Relaxed surfaces of Co2Ge (Pnma)

Miller indices refer to the conventional cell with roughly a = 5.0 Å, b = 3.8 Å, c = 7.1 Å. A slab's termination, or an adsorbate's site, needn't be the most stable one. Unless it was free, the lattice is the bulk crystal's, which may come from another functional.

A (210) slab (40 Co and 20 Ge atoms, net moment 53 μB), relaxed in r2SCAN:
60
Lattice="7.1437 0 0 0 9.1227 0 0 0 23.1114" pbc="T T F"
Ge 0.69 2.461 6.887
Ge 2.881 7.023 6.887
Co 1.679 0.083 7.121
Ge 4.331 4.246 7.137
Co 1.893 4.645 7.121
Ge 6.385 8.807 7.137
Co 3.061 2.162 7.162
Co 0.511 6.723 7.162
Co 5.457 1.972 7.714
Co 6.628 4.402 7.674
Co 5.259 6.533 7.714
Co 4.088 8.964 7.674
Co 0.417 1.038 9.002
Co 3.155 5.6 9.002
Co 1.593 3.395 9.106
Co 1.979 7.957 9.106
Ge 2.848 1.128 9.275
Ge 0.724 5.689 9.275
Co 4.084 3.21 9.367
Co 6.632 7.772 9.367
Ge 6.406 2.969 9.797
Ge 4.31 7.53 9.797
Co 5.178 0.73 9.886
Co 5.537 5.291 9.886
Ge 2.826 4.373 11.057
Ge 0.746 8.934 11.057
Co 2.017 2.124 11.254
Co 1.555 6.685 11.254
Co 0.436 4.254 11.366
Co 3.136 8.816 11.366
Co 6.708 1.67 11.746
Co 4.008 6.232 11.746
Co 5.126 3.801 11.858
Co 5.589 8.363 11.858
Ge 4.318 1.552 12.055
Ge 6.398 6.113 12.055
Co 1.606 0.634 13.225
Co 1.966 5.195 13.225
Ge 0.738 2.956 13.314
Ge 2.834 7.517 13.314
Co 3.06 2.714 13.745
Co 0.512 7.276 13.745
Ge 6.42 0.236 13.836
Ge 4.296 4.797 13.836
Co 5.551 2.529 14.005
Co 5.165 7.091 14.005
Co 3.988 0.325 14.109
Co 6.727 4.886 14.109
Co 0.516 1.522 15.438
Co 1.687 3.953 15.397
Co 3.056 6.084 15.438
Co 1.885 8.514 15.397
Co 4.083 3.763 15.949
Co 6.633 8.324 15.949
Co 5.25 1.28 15.991
Ge 2.813 1.679 15.974
Co 5.465 5.842 15.991
Ge 0.759 6.24 15.974
Ge 6.453 3.463 16.225
Ge 4.262 8.025 16.225

A (101) slab (24 Co and 12 Ge atoms, net moment 27.3 μB), relaxed in r2SCAN:
36
Lattice="3.8193 0 0 0 8.7125 0 0 0 25.4814" pbc="T T F"
Ge 0.955 7.011 6.989
Co 2.864 8.694 7.454
Ge 0.955 1.53 7.665
Co 2.864 2.9 7.681
Co 0.955 4.577 7.775
Co 2.864 6.324 8.133
Co 0.955 8.2 9.061
Ge 2.864 4.377 9.533
Co 2.864 1.257 9.604
Co 0.955 3 9.592
Co 0.955 5.799 9.918
Ge 2.864 7.497 10.253
Ge 0.955 1.179 11.099
Co 2.864 2.936 11.488
Co 0.955 7.509 11.744
Co 2.864 5.641 11.764
Ge 0.955 4.327 11.976
Co 2.864 0.562 12.284
Co 0.955 2.293 13.198
Ge 2.864 7.241 13.505
Co 2.864 4.059 13.738
Co 0.955 5.927 13.717
Co 0.955 8.631 13.993
Ge 2.864 1.677 14.382
Ge 0.955 4.071 15.229
Co 2.864 5.769 15.563
Co 0.955 1.598 15.877
Ge 0.955 7.191 15.949
Co 2.864 8.567 15.889
Co 2.864 3.368 16.42
Co 0.955 5.244 17.348
Co 2.864 6.99 17.706
Ge 2.864 1.325 17.816
Co 0.955 8.668 17.8
Co 0.955 2.873 18.028
Ge 2.864 4.557 18.492

A (211) slab (48 Co and 24 Ge atoms, net moment 57.6 μB), relaxed in r2SCAN:
72
Lattice="8.1005 0 0 -3.6015 8.3817 0 0 0 25.3997" pbc="T T F"
Ge 5.248 3.433 7.211
Ge 0.958 0.085 7.352
Ge 1.174 3.137 7.429
Co 3.4 7.294 7.372
Co 7.057 1.712 7.61
Co 5.304 5.843 7.637
Co 2.908 1.474 7.734
Co -0.748 4.469 7.703
Co -0.722 7.065 7.656
Co 1.342 5.71 7.925
Ge 1.273 8.307 7.858
Co 3.247 3.988 8.267
Co 4.969 1.955 9.047
Co 0.871 1.469 9.403
Ge 3.444 6.064 9.355
Co 6.825 0.153 9.501
Co 5.358 4.465 9.618
Co -2.627 7.285 9.565
Co 1.003 4.119 9.744
Ge -0.719 5.842 9.656
Co 3.157 0.093 9.791
Ge -1.032 2.777 9.824
Ge 2.96 2.475 10.165
Co 1.413 6.678 10.361
Co 3.118 4.598 11.082
Ge 5.162 0.46 11.217
Ge 1.108 0.234 11.515
Co 5.028 2.858 11.528
Co -0.949 4.252 11.61
Co 3.554 7.198 11.625
Co 7.251 1.461 11.743
Co 1.276 2.781 11.84
Co -0.86 6.901 11.772
Ge 5.194 5.456 11.858
Ge 1.16 5.188 12.185
Co 3.208 1.03 12.349
Co 1.291 7.352 13.05
Ge 3.339 3.194 13.215
Ge -0.695 2.925 13.541
Co 5.359 1.481 13.627
Co 3.223 5.601 13.56
Co -2.752 6.92 13.657
Co 0.945 1.184 13.775
Co 5.448 4.13 13.79
Co -0.529 5.524 13.872
Ge 3.391 8.148 13.885
Ge -0.663 7.922 14.183
Co 1.381 3.784 14.318
Co 3.086 1.704 15.039
Ge 1.539 5.906 15.234
Ge 5.531 5.605 15.575
Co 1.342 8.289 15.609
Ge 5.218 2.54 15.744
Co 3.496 4.262 15.655
Co 7.126 1.097 15.835
Co -0.859 3.916 15.781
Co -2.326 8.229 15.899
Ge 1.055 2.317 16.044
Co 3.628 6.912 15.997
Co -0.47 6.427 16.352
Co 1.252 4.394 17.133
Ge 3.226 0.075 17.542
Co 3.157 2.672 17.474
Co 5.221 1.317 17.744
Co 5.247 3.913 17.697
Co 1.591 6.908 17.665
Co -0.805 2.538 17.763
Co -2.558 6.67 17.789
Co 1.099 1.088 18.028
Ge 3.325 5.245 17.971
Ge 3.541 8.297 18.047
Ge -0.749 4.949 18.188

A (212) slab (48 Co and 24 Ge atoms, net moment 58.1 μB), relaxed in r2SCAN:
72
Lattice="8.7125 0 0 2.8552 8.6644 0 0 0 25.3193" pbc="T T F"
Ge 10.155 7.152 7.032
Co 6.105 0.416 7.672
Co 8.674 0.518 7.716
Ge 1.596 2.531 7.929
Co 1.949 4.933 7.868
Ge 4.301 4.676 7.959
Co 3.587 6.922 8.036
Co 2.225 0.291 8.377
Co 4.041 2.31 8.539
Ge 7.176 2.283 8.623
Co 8.454 6.468 8.566
Co 5.795 6.468 8.862
Ge 7.253 8.453 9.139
Co 8.719 4.038 9.218
Co 5.917 4.011 9.475
Co 10.301 8.258 9.485
Co 9.198 1.59 9.907
Co 2.275 3.619 10.029
Ge 10.327 5.908 9.975
Ge 3.925 7.969 10.159
Co 5.67 1.394 10.259
Co 4.021 5.569 10.371
Co 2.937 1.21 10.576
Ge 7.319 5.495 10.586
Ge 4.367 3.132 11.081
Co 8.59 7.485 11.061
Co 7.469 3.048 11.204
Co 5.917 7.296 11.305
Ge 7.458 0.668 11.63
Co 9.255 4.938 11.802
Co 11.012 7.098 11.834
Ge 1.171 2.701 11.892
Co 5.661 4.745 12.136
Co 1.249 0.341 12.275
Ge 4.375 0.26 12.396
Co 2.957 4.541 12.437
Co 5.755 2.193 12.882
Ge 4.337 6.474 12.924
Co 7.464 6.393 13.045
Co 3.052 1.99 13.184
Ge 7.541 4.034 13.427
Co 8.17 1.797 13.518
Co 9.268 8.3 13.485
Ge 9.967 6.066 13.69
Co 5.651 8.103 14.015
Co 1.243 3.687 14.115
Ge 4.346 3.602 14.238
Co 2.978 7.914 14.258
Ge 1.394 1.24 14.733
Co 5.775 5.524 14.743
Co 4.692 1.166 14.949
Co 3.042 5.34 15.06
Ge 7.643 7.43 15.16
Ge 7.098 0.827 15.344
Co 6.438 3.115 15.291
Co 8.227 5.144 15.412
Co 2.796 2.723 15.845
Co 9.98 7.141 15.834
Co 8.706 2.696 16.101
Ge 4.315 6.945 16.18
Co 2.917 0.266 16.457
Ge 1.536 4.452 16.696
Co 0.259 0.266 16.754
Co 4.672 4.425 16.781
Co 6.487 6.444 16.942
Co 7.981 8.477 17.283
Ge 4.411 2.058 17.36
Ge 7.117 4.204 17.391
Co 6.763 1.801 17.451
Co 8.751 6.216 17.603
Co 2.608 6.318 17.648
Ge 10.125 8.246 18.287

A (010) slab (24 Co and 12 Ge atoms, net moment 31.1 μB), relaxed in r2SCAN:
36
Lattice="4.9876 0 0 0 7.1437 0 0 0 23.5682" pbc="T T F"
Ge 3.985 0.372 6.686
Ge 1.491 3.199 6.686
Co 1.528 0.758 6.96
Co 4.022 2.814 6.96
Co 4.934 5.297 7.054
Co 2.44 5.418 7.054
Co 0.09 1.639 8.871
Co 2.583 1.933 8.871
Co 0.922 3.99 8.893
Ge 3.524 4.275 8.872
Ge 1.031 6.44 8.872
Co 3.416 6.725 8.893
Co 1.611 0.465 10.796
Co 4.104 3.107 10.796
Co 2.334 5.18 10.808
Co 4.828 5.535 10.808
Ge 3.972 0.727 10.864
Ge 1.478 2.845 10.864
Ge 3.51 4.299 12.704
Ge 1.016 6.417 12.704
Co 0.16 1.609 12.76
Co 2.654 1.963 12.76
Co 0.883 4.037 12.772
Co 3.377 6.679 12.772
Co 1.572 0.418 14.675
Ge 3.957 0.703 14.696
Ge 1.463 2.868 14.696
Co 4.066 3.153 14.675
Co 2.404 5.211 14.698
Co 4.898 5.504 14.698
Co 2.547 1.725 16.514
Co 0.054 1.846 16.514
Co 0.965 4.33 16.608
Co 3.459 6.386 16.608
Ge 3.496 3.944 16.882
Ge 1.002 6.771 16.882

A (021) slab (48 Co and 24 Ge atoms, net moment 62.3 μB), relaxed in r2SCAN:
72
Lattice="4.9876 0 0 0 14.789 0 0 0 24.8589" pbc="T T F"
Ge 1.273 11.939 7.008
Ge 3.869 8.983 7.107
Co 1.414 9.664 7.285
Co 0.102 2.7 7.512
Co 2.572 2.715 7.539
Co 3.874 11.26 7.6
Ge 3.794 4.82 7.817
Co 1.302 4.989 7.803
Ge 3.794 0.701 8.011
Co 2.51 13.436 8.295
Co 4.945 13.461 8.322
Ge 1.059 7.246 8.399
Co 3.432 7.072 8.454
Co 1.336 0.855 8.632
Co 0.063 9.192 9.211
Co 2.633 9.482 9.329
Ge 1.328 3.21 9.486
Co 1.06 11.42 9.452
Co 3.884 2.97 9.605
Ge 3.628 11.854 9.829
Co 2.416 5.283 10.068
Co 4.895 5.49 10.059
Ge 1.119 13.812 10.348
Co 3.54 14.27 10.387
Co 1.658 7.6 10.674
Ge 4.018 7.738 10.725
Co 0.156 1.301 10.934
Co 2.596 1.552 11.027
Ge 1.434 9.901 11.34
Co 4.078 10.134 11.369
Co 0.913 3.639 11.701
Ge 3.541 3.966 11.676
Co 2.36 12.179 11.849
Co 4.866 12.472 11.967
Ge 0.995 5.968 12.185
Co 3.364 6.22 12.35
Co 1.624 14.484 12.509
Ge 3.993 14.736 12.674
Co 0.121 8.232 12.892
Co 2.627 8.525 13.01
Ge 1.446 1.949 13.183
Co 4.075 2.276 13.158
Co 0.91 10.57 13.489
Ge 3.553 10.803 13.519
Co 2.391 4.363 13.831
Co 4.831 4.614 13.925
Ge 0.969 12.966 14.134
Co 3.33 13.104 14.185
Co 1.448 6.434 14.471
Ge 3.868 6.892 14.511
Co 0.092 0.425 14.8
Co 2.572 0.632 14.79
Ge 1.36 8.85 15.029
Co 1.103 2.945 15.254
Ge 3.66 2.705 15.373
Co 3.928 9.284 15.407
Co 2.354 11.222 15.53
Co 4.925 11.512 15.648
Co 3.652 5.06 16.226
Co 1.555 13.632 16.405
Co 0.043 7.243 16.537
Ge 3.929 13.458 16.46
Co 2.478 7.268 16.564
Ge 1.194 5.214 16.848
Ge 1.194 1.095 17.041
Co 3.685 0.926 17.056
Co 2.415 3.2 17.32
Co 4.885 3.215 17.347
Co 1.113 9.444 17.258
Co 3.574 11.04 17.574
Ge 1.118 11.721 17.752
Ge 3.715 8.765 17.851

A (120) slab (48 Co and 24 Ge atoms, net moment 62.5 μB), relaxed in r2SCAN:
72
Lattice="7.1437 0 0 0 10.6813 0 0 0 25.4456" pbc="T T F"
Ge 0.491 0.439 7.052
Co 2.797 0.217 7.318
Co 5.334 10.426 7.444
Ge 3.386 8.692 7.484
Co 0.95 8.862 7.996
Ge 4.259 1.787 8.318
Co 1.841 2.343 8.331
Co 5.529 8.072 8.284
Ge 0.47 6.573 8.511
Co 6.594 1.888 8.609
Co 2.945 6.679 8.728
Co 5.335 5.76 9.13
Co 0.396 4.236 9.329
Co 1.544 0.199 9.378
Ge 2.866 4.327 9.403
Ge 6.432 10.022 9.518
Co 3.974 10.205 9.458
Co 5.328 3.442 9.922
Co 2.049 8.574 10.148
Ge 4.354 7.714 10.377
Co 6.764 7.832 10.388
Co 3.177 1.965 10.503
Ge 0.725 2.056 10.58
Co 5.495 1.16 10.858
Co 1.629 6.215 10.853
Co 4.054 5.435 11.166
Ge 6.522 5.438 11.236
Ge 2.84 10.454 11.501
Co 0.449 10.17 11.555
Co 1.927 3.898 11.789
Co 5.159 9.53 11.773
Ge 4.264 3.133 12.238
Co 6.645 3.269 12.152
Co 3.143 7.771 12.362
Ge 0.784 7.972 12.399
Co 5.562 7.148 12.662
Co 1.582 1.606 12.784
Ge 6.36 0.783 13.046
Co 4 0.984 13.084
Ge 2.88 5.622 13.208
Co 0.498 5.486 13.294
Co 5.217 4.857 13.656
Co 1.985 9.906 13.672
Ge 4.304 8.983 13.945
Co 6.695 9.266 13.891
Ge 0.622 3.317 14.209
Co 3.089 3.319 14.279
Co 5.515 2.54 14.592
Co 1.649 7.595 14.587
Ge 6.419 6.698 14.866
Co 3.966 6.79 14.942
Co 0.38 0.923 15.058
Ge 2.79 1.041 15.068
Co 5.095 0.181 15.297
Co 1.816 5.312 15.523
Ge 0.711 9.414 15.927
Ge 4.278 4.428 16.042
Co 3.17 9.231 15.987
Co 6.747 4.519 16.117
Co 5.6 8.556 16.067
Co 1.809 2.995 16.316
Co 4.199 2.076 16.718
Co 0.55 6.867 16.836
Ge 6.674 2.182 16.935
Co 5.303 6.412 17.115
Ge 2.885 6.967 17.127
Co 1.615 0.683 17.162
Co 6.194 10.574 17.45
Ge 3.758 0.063 17.962
Co 1.81 9.01 18.001
Co 4.346 8.538 18.128
Ge 6.653 8.316 18.394

A (112) slab (40 Co and 20 Ge atoms, net moment 49 μB), relaxed in r2SCAN:
60
Lattice="6.282 0 0 -1.6379 9.3708 0 0 0 24.8264" pbc="T T F"
Ge 4.738 2.487 6.965
Ge -0.793 9.207 6.987
Co 3.772 7.405 7.224
Co 2.771 1.218 7.315
Co -0.027 4.246 7.393
Co 1.836 5.814 7.895
Co 1.271 8.156 7.896
Co 4.865 0.221 8.115
Ge 2.155 3.399 8.198
Co 0.397 1.839 8.33
Co 4.11 4.834 8.32
Ge -0.433 6.505 8.269
Co 4.191 2.283 9.328
Ge 3.037 7.276 9.457
Co -1.164 8.646 9.46
Ge 2.541 0.555 9.56
Co 0.002 4.016 9.66
Co 2.301 5.071 10.092
Co 4.861 6.123 10.404
Co 0.811 7.401 10.369
Ge -0.207 1.465 10.588
Co 1.867 2.632 10.601
Co 2.805 9.191 10.757
Ge 4.163 4.003 10.955
Co 1.899 0.145 11.724
Ge 0.607 5.386 11.704
Ge 4.837 7.968 11.842
Co 3.865 1.906 11.945
Co 2.761 6.713 11.922
Co -0.128 3.24 12.232
Co 2.45 4.168 12.595
Co 5.843 0.695 12.904
Co 4.739 5.502 12.882
Ge 2.129 8.811 12.985
Ge 1.715 2.023 13.122
Co 0.423 7.263 13.102
Ge 4.441 3.405 13.872
Co 4.162 7.589 14.07
Co 0.455 4.776 14.225
Ge 2.529 5.943 14.239
Co 3.743 1.285 14.422
Co 1.511 0.008 14.458
Co 0.021 2.337 14.734
Co 2.32 3.392 15.166
Ge -0.219 6.853 15.266
Ge 5.567 0.132 15.369
Co 1.849 8.133 15.367
Co 4.413 5.125 15.498
Co 4.494 2.575 16.506
Co 1.925 5.57 16.497
Ge 2.755 0.903 16.558
Ge 0.167 4.009 16.628
Co 3.739 7.187 16.712
Co 0.486 1.594 16.931
Co -0.587 8.623 16.931
Co 2.349 3.162 17.433
Co -0.449 6.19 17.512
Co 4.832 0.003 17.602
Ge 1.477 7.572 17.839
Ge 3.866 4.922 17.861

A (203) slab (48 Co and 24 Ge atoms, net moment 57 μB), relaxed in r2SCAN with the first 32 atoms held:
72
Lattice="3.8193 0 0 0 20.6884 0 0 0 24.477" pbc="T T F"
Co 2.864 9.407 10.238
Co 0.955 17.653 10.348
Ge 2.864 19.439 10.357
Co 2.864 5.753 10.454
Co 0.955 14.935 10.578
Ge 0.955 1.25 10.676
Co 2.864 3.035 10.685
Co 0.955 11.281 10.794
Ge 0.955 4.487 10.896
Co 2.864 13.119 10.957
Co 0.955 19.717 11.797
Ge 2.864 7.66 11.859
Co 2.864 0.867 11.961
Co 0.955 9.112 12.07
Ge 2.864 10.898 12.079
Co 2.864 17.901 12.177
Co 0.955 6.395 12.3
Ge 0.955 13.398 12.398
Co 2.864 15.183 12.407
Co 0.955 2.74 12.516
Ge 0.955 16.635 12.618
Co 2.864 4.579 12.68
Co 0.955 11.176 13.52
Ge 2.864 19.808 13.581
Co 2.864 13.015 13.683
Co 0.955 0.572 13.792
Ge 2.864 2.358 13.801
Co 2.864 9.36 13.899
Co 0.955 18.543 14.023
Ge 0.955 4.857 14.12
Co 2.864 6.643 14.129
Co 0.955 14.888 14.239
Ge 0.955 0.695 7.206
Co 2.864 1.947 7.171
Ge 0.955 18.246 7.225
Co 2.864 19.921 7.374
Co 0.955 7.843 7.636
Co 2.864 9.024 7.944
Ge 2.864 6.581 8.095
Ge 2.864 3.95 8.348
Co 0.955 16.065 8.422
Co 2.864 17.831 8.538
Co 0.955 2.68 8.726
Co 0.955 5.336 8.692
Ge 0.955 10.15 8.683
Co 2.864 14.387 8.735
Ge 0.955 13.076 9.043
Co 2.864 11.587 9.053
Co 0.955 19.809 9.059
Co 2.864 0.912 9.26
Co 0.955 7.551 10.017
Ge 2.864 16.206 10.246
Ge 0.955 8.09 14.231
Co 2.864 16.745 14.46
Co 0.955 2.695 15.217
Co 2.864 4.487 15.418
Ge 2.864 11.219 15.434
Co 0.955 12.709 15.424
Co 0.955 9.909 15.742
Co 2.864 0.928 15.751
Ge 2.864 14.146 15.794
Co 2.864 18.96 15.785
Co 0.955 6.465 15.939
Co 2.864 8.231 16.055
Ge 0.955 20.346 16.129
Ge 0.955 17.714 16.382
Co 0.955 15.272 16.533
Co 2.864 16.452 16.841
Co 0.955 4.375 17.103
Co 0.955 1.66 17.306
Ge 2.864 2.913 17.271
Ge 2.864 6.05 17.252
